Relaxed surfaces of Ca2CoRu3B4 (C2)

Miller indices refer to the conventional cell with roughly a = 6.2 Å, b = 10.1 Å, c = 5.5 Å, beta = 124.6°. A slab's termination, or an adsorbate's site, needn't be the most stable one. Unless it was free, the lattice is the bulk crystal's, which may come from another functional.

A (110) slab (8 B, 4 Ca, 2 Co and 6 Ru atoms), relaxed in RPBE with the first 10 atoms held:
20
Lattice="5.6288 0 0 1.7873 5.619 0 0 0 22.942" pbc="T T F"
Ca 7.384 5.606 6.373
B 5.961 3.248 6.824
Ru 4.5 4.68 6.831
B 3.261 0.72 7.777
Ru 1.854 2.325 7.836
Ru 4.649 2.211 8.011
B 3.271 3.826 8.27
Co 3.575 5.616 9.113
B 6.05 1.534 9.306
Ca 6.389 4.576 9.641
Ca 3.568 2.354 10.807
B 3.808 5.194 11.08
Ru 0.785 1.233 11.291
B 1.109 3.079 12.239
Ru 5.291 4.696 12.455
B 4.951 0.57 12.744
Ru 2.465 4.528 12.712
Co 5.388 2.302 13.488
B 4.037 3.676 13.7
Ca 2.521 1.373 14.091

A (110) slab (8 B, 4 Ca, 2 Co and 6 Ru atoms), relaxed in RPBE with the first 10 atoms held:
20
Lattice="5.6288 0 0 1.7873 5.619 0 0 0 22.942" pbc="T T F"
Ca 2.536 1.385 6.353
B 4.054 3.701 6.75
Co 5.4 2.323 6.926
B 4.968 0.583 7.669
Ru 2.503 4.551 7.75
Ru 5.328 4.709 7.99
B 1.135 3.1 8.181
Ru 0.76 1.278 9.123
B 3.878 5.243 9.387
Ca 3.575 2.296 9.641
Ca 6.563 4.575 10.771
B 0.856 1.663 11.17
Co 1.997 0.073 11.3
B 3.424 3.886 12.133
Ru 4.892 2.261 12.34
B 3.505 0.771 12.67
Ru 2.101 2.378 12.679
B 6.13 3.285 13.615
Ru 4.682 4.71 13.554
Ca 0.155 0.047 14.064
